Relaxed structures: amorphous B54Si22N18O6 at 2.305 g/cm³

A learned potential made each cell by melting and quenching, and DFT then relaxed it at 0 K.

A cell of the glass, at a fixed density (54 B, 18 N, 6 O and 22 Si atoms), relaxed in r2SCAN+rVV10:
100
Lattice="10.374 0 0 0 10.374 0 0 0 10.374" pbc="T T T"
B 0.067 8.996 0.65
Si 0.684 1.263 0.769
N 3.204 3.33 0.913
Si 4.911 3.763 0.994
N 10.27 7.644 1.016
B 5.694 9.91 1.009
N 5.881 2.335 1.247
Si 7.429 5.883 1.207
N 4.552 9.021 1.348
N 10.261 10.193 1.456
B 2.502 3.157 2.109
N 6.436 0.123 2.19
B 9.751 7.151 2.303
B 5.911 1.48 2.384
N 1.527 1.967 2.35
N 8.39 6.771 2.423
B 9.254 0.227 2.482
N 4.964 4.635 2.484
B 6.243 5.262 2.678
B 3.94 9.295 2.667
O 3.127 0.097 2.782
N 9.538 1.559 3.086
B 0.288 2.428 3.06
N 2.641 4.1 3.218
B 7.624 10.178 3.166
B 3.863 4.853 3.341
O 0.282 7.034 3.327
B 2.259 0.935 3.363
N 0.258 3.702 3.685
B 8.421 2.071 3.843
B 7.778 6.736 3.762
B 1.461 4.434 3.946
N 6.644 5.835 3.938
N 3.985 8.484 3.942
O 8.257 3.407 4.077
B 4.021 7.153 4.12
B 9.36 4.215 4.168
N 7.491 1.059 4.307
Si 5.727 1.67 4.432
N 4.071 5.857 4.412
O 9.287 5.494 4.604
B 0.07 6.399 4.596
Si 7.698 8.603 4.66
O 1.351 5.514 4.858
Si 5.637 5.269 5.277
B 4.345 8.942 5.468
B 5.155 0.117 5.634
Si 2.004 0.945 5.566
B 5.654 3.324 5.76
B 6.087 8.939 5.918
B 9.201 9.378 5.99
Si 7.975 0.717 6.074
O 2.961 4.135 6.202
Si 10.252 7.666 6.2
B 3.539 10.31 6.348
Si 1.799 5.23 6.654
B 0.73 1.857 6.77
B 9.912 3.127 6.806
B 4.21 4.005 6.833
B 4.997 7.829 6.832
B 8.435 2.458 6.851
B 6.357 10.34 6.956
Si 7.267 5.321 7.136
B 5.306 6.154 7.117
B 3.47 8.705 7.069
B 4.857 0.869 7.222
B 5.176 2.53 7.239
B 6.951 3.223 7.285
Si 10.216 -0.001 7.428
B 0.189 4.579 7.534
Si 1.933 7.538 7.535
B 6.216 8.787 7.677
Si 9.153 6.484 7.856
B 0.692 3.028 8.042
B 9.754 1.866 8.087
B 3.724 10.201 8.134
B 4.336 5.182 8.273
B 4.592 8.669 8.425
B 4.334 3.416 8.53
B 2.731 5.717 8.584
B 5.49 10.147 8.606
B 6.021 2.886 8.76
B 7.011 4.283 8.813
B 1.422 4.439 8.778
B 5.993 5.821 8.752
Si 7.325 7.652 8.874
Si 0.988 9.141 9.13
B 2.435 0.177 9.198
B 10.22 5.336 9.163
B 5.404 4.379 9.536
Si 2.681 2.937 9.647
B 2.711 6.892 9.867
N 5.994 0.058 10.033
N 2.029 1.288 10
Si 9.155 2.199 10.059
Si 8.618 4.471 10.056
Si 6.67 1.648 10.177
Si 0.773 6.775 10.151
B 6.244 6.853 10.245
Si 4.45 7.8 10.336

A cell of the glass, at a fixed density (54 B, 18 N, 6 O and 22 Si atoms), relaxed in r2SCAN+rVV10:
100
Lattice="10.374 0 0 0 10.374 0 0 0 10.374" pbc="T T T"
Si 9.151 3.889 0.214
Si 2.617 4.925 0.171
B 4.822 1.722 0.278
Si 8.511 7.658 0.366
N 7.767 9.315 0.511
B 6.106 4.367 0.558
Si 3.293 0.409 0.788
B 6.36 2.63 0.873
B 1.665 1.815 1.048
B 4.704 3.316 1.07
Si 0.128 8.498 1.232
B 6.41 5.768 1.441
N 7.473 6.786 1.47
Si 2.099 7.258 1.627
Si 9.735 1.935 1.651
Si 8.402 10.369 1.932
B 8.764 3.509 2.225
B 7.356 2.408 2.269
O 5.352 5.993 2.286
Si 2.009 4.656 2.441
B 1.99 2.491 2.571
B 3.843 3.548 2.568
Si 2.998 9.307 2.617
B 7.584 7.31 2.81
B 6.864 0.784 2.913
B 9.634 8.907 3.081
Si 5.102 10.264 3.431
N 8.79 7.798 3.471
B 5.352 6.539 3.551
B 7.775 3.63 3.663
Si 3.714 1.728 3.773
B 3.576 4.879 3.813
B 1.381 10.199 3.765
N 6.565 7.264 3.883
B 1.647 1.612 4.018
B 7.135 2.11 3.971
N 0.034 9.719 4.04
N 4.148 6.202 4.247
B 4.448 3.495 4.277
B 6.065 3.457 4.759
Si 7.943 7.42 4.955
B 2.182 0.609 5.159
B 8.28 2.811 5.203
B 7.519 4.502 5.156
Si 10.198 2.992 5.403
B 1.453 5.091 5.498
B 6.78 1.983 5.575
N 0.084 4.662 5.629
N 8.159 5.818 5.601
N 1.725 6.47 5.608
Si 3.393 6.827 5.634
B 5.513 10.266 5.558
B 1.609 2.164 5.698
Si 2.929 3.67 5.703
Si 9.976 9.647 5.748
N 3.37 8.521 5.754
B 2.172 9.305 5.774
N 8.453 8.81 5.916
O 6.398 0.713 6.051
B 9.488 5.668 6.11
B 0.824 7.297 6.347
N 0.963 8.729 6.304
B 6.954 3.423 6.383
B 4.416 9.325 6.381
N 9.981 0.652 6.832
N 4.016 5.969 7.022
N 10.044 6.691 6.99
B 0.722 1.602 7.061
B 3.932 4.553 7.206
B 7.835 9.023 7.173
B 5.428 8.427 7.369
B 3.953 0.089 7.607
N 6.774 8.164 7.624
B 8.891 0.733 7.775
O 4.583 1.228 7.799
B 6.442 3.541 8.114
O 8.179 9.971 8.081
O 8.468 1.876 8.341
Si 4.467 6.957 8.382
B 9.836 7.016 8.385
B 4.714 3.812 8.519
B 7.137 7.087 8.548
B 1.082 2.24 8.58
B 5.112 2.063 8.779
B 7.262 2.183 9.002
N 6.017 6.321 8.956
N 8.533 7.056 9.094
O 0.645 7.306 9.068
Si 2.696 9.732 9.11
Si 0.712 4.236 9.174
B 5.982 4.873 9.24
Si 2.263 7.459 9.536
B 7.258 3.794 9.74
B 3.85 2.945 9.844
B 2.113 2.645 9.886
B 6.285 1.248 9.958
B 4.506 4.491 10.143
B 0.424 2.196 10.24
Si 0.886 0.124 10.348
B 6.976 10.195 10.284

A cell of the glass, at a fixed density (54 B, 18 N, 6 O and 22 Si atoms), relaxed in r2SCAN+rVV10:
100
Lattice="10.374 0 0 0 10.374 0 0 0 10.374" pbc="T T T"
N 8.549 7.582 0.073
Si 3.649 8.148 0.32
B 5.97 2.954 0.378
Si 5.446 9.886 0.463
N 9.444 5.127 0.563
B 10.11 1.801 0.825
B 4.244 2.615 0.778
Si 5.822 4.966 0.797
B 0.453 4.946 0.902
B 1.863 5.796 0.888
B 5.451 1.445 1.233
Si 9.574 10.239 1.208
Si 1.47 0.512 1.265
B 2.684 2.274 1.287
Si 8.6 6.43 1.392
B 8.606 1.62 1.734
B 6.964 2.18 1.654
N 7.01 5.857 1.736
Si 0.927 3.11 1.751
B 2.446 7.185 1.855
Si 3.601 5.218 2.027
B 3.545 3.251 2.381
Si 6.188 8.997 2.577
N 9.422 6.95 2.845
B 8.808 0.352 2.912
B 5.793 1.972 2.945
B 3.781 7.083 2.923
B 0.296 9.875 2.883
Si 0.682 7.815 2.989
B 6.574 5.971 3.117
B 7.621 1.637 3.198
O 0.549 3.224 3.376
B 4.911 5.891 3.59
B 7.389 10.198 3.639
B 4.574 3.052 3.679
B 5.158 7.659 3.666
B 8.751 6.669 4.142
O 1.744 5.101 4.17
N 7.538 5.878 4.189
B 1.026 0.004 4.357
B 0.801 4.123 4.368
O 2.392 10.165 4.412
B 6.675 1.264 4.513
B 4.923 1.569 4.569
N 1.149 7.39 4.628
B 5.132 4.7 4.924
B 1.938 6.235 4.977
Si 3.745 0.094 5.307
B 4.64 3.086 5.438
B 6.975 5.299 5.39
N 9.193 7.206 5.449
Si 7.275 9.52 5.386
N 0.36 0.576 5.51
B 7.552 2.498 5.486
O 0.12 4.083 5.574
Si 5.163 8.498 5.595
B 0.216 7.507 5.715
B 9.335 0.797 5.938
B 5.93 1.846 5.978
N 8.895 2.195 6.022
B 3.656 4.926 5.953
B 6.329 3.661 6.069
N 2.776 6.113 6.155
N 3.426 3.557 6.267
B 10.054 3.029 6.351
N 8.433 10.126 6.489
B 1.181 1.155 6.569
N 7.431 5.872 6.65
B 8.464 6.856 6.662
B 2.803 0.957 7.012
B 2.599 2.682 7.048
N 0.72 7.665 7.062
B 5.94 1.163 7.617
N 6.38 3.972 7.6
Si 2.258 7.031 7.59
B 0.745 2.524 7.655
B 7.142 5.146 7.861
N 8.818 7.43 7.944
Si 7.664 0.243 7.986
Si 5.04 8.08 8.01
B 10.146 7.966 8.102
B 1.44 0.85 8.163
Si 4.227 0.111 8.308
B 2.927 1.669 8.544
Si 6.103 2.722 8.743
B 2.058 3.209 8.707
B 3.114 8.623 8.706
B 6.128 9.664 8.802
O 8.862 0.895 8.856
O 8.781 3.447 9.191
N 7.723 5.566 9.151
B 8.287 6.916 9.183
Si 9.814 2.169 9.289
N 0.103 8.656 9.331
Si 2.521 5.26 9.355
Si 1.516 9.711 9.419
Si 4.683 6.309 9.635
B 8.662 4.65 9.805
B 3.017 2.607 9.982
B 9.481 8.667 10.347

A cell of the glass, at a fixed density (54 B, 18 N, 6 O and 22 Si atoms), relaxed in r2SCAN+rVV10:
100
Lattice="10.374 0 0 0 10.374 0 0 0 10.374" pbc="T T T"
B 5.915 1.994 0.022
B 8.874 9.588 0.098
B 2.475 10 0.116
B 9.628 7.09 0.24
B 3.821 7.619 0.238
B 3.568 0.843 0.307
B 7.106 4.973 0.482
O 1.171 10.247 0.481
Si 10.185 2.859 0.721
B 5.413 3.428 0.722
B 3.833 4.006 0.841
B 5.206 0.492 0.974
Si 2.932 5.827 1.064
B 2.939 2.456 1.199
N 4.837 8.092 1.288
B 5.765 9.266 1.327
B 0.454 9.614 1.445
N 9.364 9.873 1.444
N 7.784 5.04 1.719
N 9.49 6.97 1.727
B 5.697 1.931 1.848
O 7.073 9.104 1.761
B 1.415 2.62 1.889
B 3.992 1.217 2.027
B 4.345 2.988 2.153
N 1.075 8.522 2.18
Si 8.39 3.415 2.296
B 8.135 9.914 2.275
B 8.469 6.178 2.372
B 10.239 7.831 2.623
B 4.156 7.978 2.6
B 7.092 1.936 2.848
B 2.337 8.262 2.894
B 3.027 6.586 3.018
O 3.49 0.481 3.114
B 0.843 3.081 3.38
B 3.533 9.491 3.458
B 7.842 0.479 3.658
B 9.583 3.635 3.822
N 8.1 6.472 3.755
N 9.739 8.281 3.919
Si 4.278 3.766 3.993
Si 4.909 6.722 4.15
B 4.873 8.69 4.168
Si 6.502 3.173 4.332
B 0.509 4.596 4.256
O 0.754 5.957 4.283
B 8.56 7.644 4.42
B 3.419 5.483 4.494
Si 6.84 5.495 4.464
B 10.247 2.201 4.59
B 1.974 6.546 4.57
B 0.007 9.271 4.732
Si 6.517 9.589 4.713
B 8.971 1.133 4.808
Si 2.016 9.2 5.012
B 1.172 3.176 5.108
B 9.953 3.746 5.475
N 7.868 8.319 5.603
N 2.131 7.549 5.66
Si 2.681 4.084 5.932
N 6.974 5.659 6.205
Si 9.039 9.75 6.182
B 8.288 1.272 6.45
Si 6.459 2.488 6.534
B 3.053 10.017 6.535
O 3.635 0.865 6.717
Si 6.605 0.159 6.817
B 3.002 7.547 6.787
B 4.36 1.955 6.907
Si 7.481 7.124 6.932
B 6.341 4.726 7.178
Si 9.482 4.08 7.366
N 3.258 8.896 7.391
B 3.931 3.372 7.738
B 4.659 4.897 7.677
O 9.607 9.334 7.681
B 8.583 2.301 7.816
B 3.914 6.415 7.802
N 9.017 6.981 7.76
B 7.35 3.497 8.15
Si 2.489 4.81 8.183
B 9.522 5.826 8.436
B 9.352 8.233 8.436
Si 0.185 2.294 8.665
B 3.59 8.552 8.753
B 6.564 4.825 8.864
N 4.472 7.342 8.938
Si 6.231 7.47 8.965
Si 6.441 9.934 9.056
Si 3.907 2.621 9.648
B 5.008 0.822 9.676
N 7.956 0.145 9.82
Si 8.277 1.885 9.771
N 6.731 5.939 9.783
N 10.056 5.971 9.775
N 9.29 8.311 9.881
B 6.88 3.404 10.01
N 2.956 8.732 9.985
Si 0.979 4.899 10.293

A cell of the glass, at a fixed density (54 B, 18 N, 6 O and 22 Si atoms), relaxed in r2SCAN+rVV10:
100
Lattice="10.374 0 0 0 10.374 0 0 0 10.374" pbc="T T T"
B 5.443 4.627 0.036
N 9.117 7.564 0.143
Si 3.053 6.09 0.171
Si 4.71 2.816 0.399
Si 1.52 3.832 0.427
B 9.05 6.145 0.398
B 1.847 1.327 0.638
O 7.656 9.308 0.873
Si 5.986 9.122 0.958
O 2.006 8.94 1.141
Si 6.671 1.722 1.243
B 8.661 8.47 1.23
B 8.358 2.733 1.385
N 3.716 7.23 1.382
B 5.158 7.312 1.424
N 8.745 5.867 1.814
Si 5.646 5.441 1.991
B 2.928 8.329 1.962
Si 7.811 4.422 2.136
B 2.068 1.27 2.335
Si 4.012 1.847 2.5
Si 0.873 2.874 2.645
Si 5.716 0.268 2.749
N 9.02 8.278 2.669
B 9.19 2.448 2.805
B 8.707 6.859 2.876
N 3.04 8.822 3.3
B 4.876 5.137 3.751
Si 2.26 10.316 3.812
B 9.049 9.089 3.895
Si 6.865 5.277 4.142
Si 4.871 3.155 4.195
N 8.159 6.465 4.167
B 6.949 0.643 4.345
B 8.478 2.015 4.321
B 3.517 5.929 4.391
B 8.522 0.166 4.609
Si 0.884 4.172 4.676
B 1.831 5.974 4.657
Si 3.243 7.782 4.688
B 6.5 2.188 4.833
O 3.278 0.634 4.959
N 1.52 7.34 5.029
N 1.055 9.751 5.007
B 0.593 8.382 5.122
N 9.447 8.243 5.233
B 9.576 3.276 5.308
B 4.153 4.883 5.39
B 8.719 6.944 5.374
Si 7.62 3.711 5.541
B 9.609 1.73 5.812
N 4.173 8.628 5.895
B 6.06 0.985 6.07
Si 4.247 10.355 6.124
B 4.363 3.517 6.223
Si 0.659 0.417 6.336
B 8.744 9.147 6.283
B 5.937 2.729 6.409
B 8.986 0.354 6.51
O 1.646 3.804 6.474
N 6.402 7.619 6.606
N 8.479 6.323 6.676
B 4.958 7.736 6.739
B 2.891 3.177 6.918
B 9.039 3.305 6.942
B 7.231 0.382 7.127
B 7.092 6.441 7.108
B 7.27 8.692 7.067
B 7.421 3.007 7.47
B 1.008 4.653 7.478
B 8.595 1.676 7.62
B 9.511 6.08 7.706
O 4.361 6.984 7.717
B 1.905 0.715 7.835
Si 4.928 2.05 7.999
B 9.8 4.436 7.979
O 1.835 5.623 7.959
N 6.78 9.674 8.008
B 3.635 0.365 8.102
N 6.426 5.662 8.102
B 2.873 2.165 8.27
N 10.312 7.162 8.293
B 5.073 6.081 8.479
B 1.277 6.711 8.612
B 7.584 2.263 9.018
B 9.45 1.935 9.108
Si 5.454 10.126 9.145
Si 7.121 4.465 9.212
B 2.439 0.96 9.36
B 9.91 8.038 9.409
B 10.302 3.658 9.471
B 6.088 1.638 9.635
B 9.09 4.889 9.585
Si 0.436 0.531 9.705
N 4.521 5.584 9.71
N 1.995 7.228 9.74
N 0.397 9.178 9.729
B 2.887 2.42 10.061
B 8.803 3.151 10.188
B 1.53 8.471 10.327

A cell of the glass, at a fixed density (54 B, 18 N, 6 O and 22 Si atoms), relaxed in r2SCAN+rVV10:
100
Lattice="10.374 0 0 0 10.374 0 0 0 10.374" pbc="T T T"
Si 4.664 9.048 0.249
N 3.317 5.283 0.315
Si 1.788 9.008 0.342
B 3.301 6.741 0.456
N 10.067 6.629 0.847
B 9.046 5.636 1.034
B 6.516 3.202 1.116
B 0.343 3.459 1.156
N 2.318 7.52 1.171
Si 1.27 1.631 1.415
B 6.742 0.918 1.487
B 3.622 4.518 1.453
B 0.67 10.099 1.567
B 5.029 3.649 1.908
N 4.794 9.271 1.978
B 5.738 2.019 2.123
B 9.387 4.189 2.11
Si 0.95 6.859 2.07
B 6.49 4.567 2.261
B 5.789 10.189 2.426
B 8.027 5.218 2.641
Si 1.863 4.701 2.873
B 10.148 9.653 2.864
Si 2.703 2.4 3.214
B 7.169 0.496 3.265
B 4.764 2.707 3.412
Si 7.679 7.05 3.379
Si 3.707 9.227 3.43
B 5.341 4.376 3.492
B 0.384 8.096 3.642
B 8.703 3.847 3.65
B 9.026 8.511 3.702
Si 3.884 5.734 3.758
B 1.381 9.609 3.812
B 7.036 4.234 3.916
B 8.731 10.291 3.873
B 0.054 0.643 4.011
B 6.124 1.847 4.024
B 0.818 2.055 4.444
B 4.037 7.539 4.414
Si 5.485 0.086 4.602
B 7.465 2.77 4.623
B 1.698 3.518 4.615
B 5.764 3.37 4.937
Si 5.952 7.313 4.948
Si 10.058 3.76 5.155
B 9.819 7.888 5.201
B 1.099 8.545 5.231
B 8.648 9.218 5.333
B 0.905 0.036 5.377
B 9.476 0.339 5.485
Si 3.099 4.561 5.714
Si 2.674 7.469 5.833
Si 8.598 2.035 6.141
Si 6.774 9.218 6.085
B 10.17 9.256 6.267
B 4.899 3.72 6.435
N 9.902 4.859 6.448
O 2.441 5.945 6.433
Si 9.297 6.491 6.524
Si 6.894 6.336 6.961
Si 1.624 0.86 7.086
O 3.12 1.443 7.056
O 3.261 8.374 7.228
B 5.423 4.982 7.388
B 4.394 8.77 7.593
O 0.6 2.006 7.751
Si 4.024 2.59 7.842
B 9.584 4.908 7.892
B 5.966 8.937 7.962
B 8.402 2.56 8.133
N 9.779 6.334 8.234
Si 0.485 9.549 8.156
B 9.772 1.587 8.372
N 8.698 4.01 8.527
N 6.412 7.362 8.48
N 4.797 5.464 8.631
N 2.982 3.684 8.808
N 9.732 0.269 8.953
N 4.552 1.513 9.208
B 5.219 6.728 9.169
B 3.689 4.803 9.316
N 0.912 8.38 9.348
B 7.17 8.355 9.344
B 5.805 0.904 9.42
B 7.36 2.064 9.357
Si 9.889 7.368 9.598
N 8.557 8.531 9.61
B 6.159 9.646 9.594
B 8.63 10.038 9.641
B 7.98 4.325 9.713
B 2.017 3.135 9.767
B 3.335 0.937 9.914
B 7.24 0.533 10.247
N 7.175 3.239 10.231
N 4.418 7.385 10.173
N 3.205 9.895 10.2
N 2.265 1.836 10.323
O 0.919 3.862 10.305
O 8.13 5.546 10.363
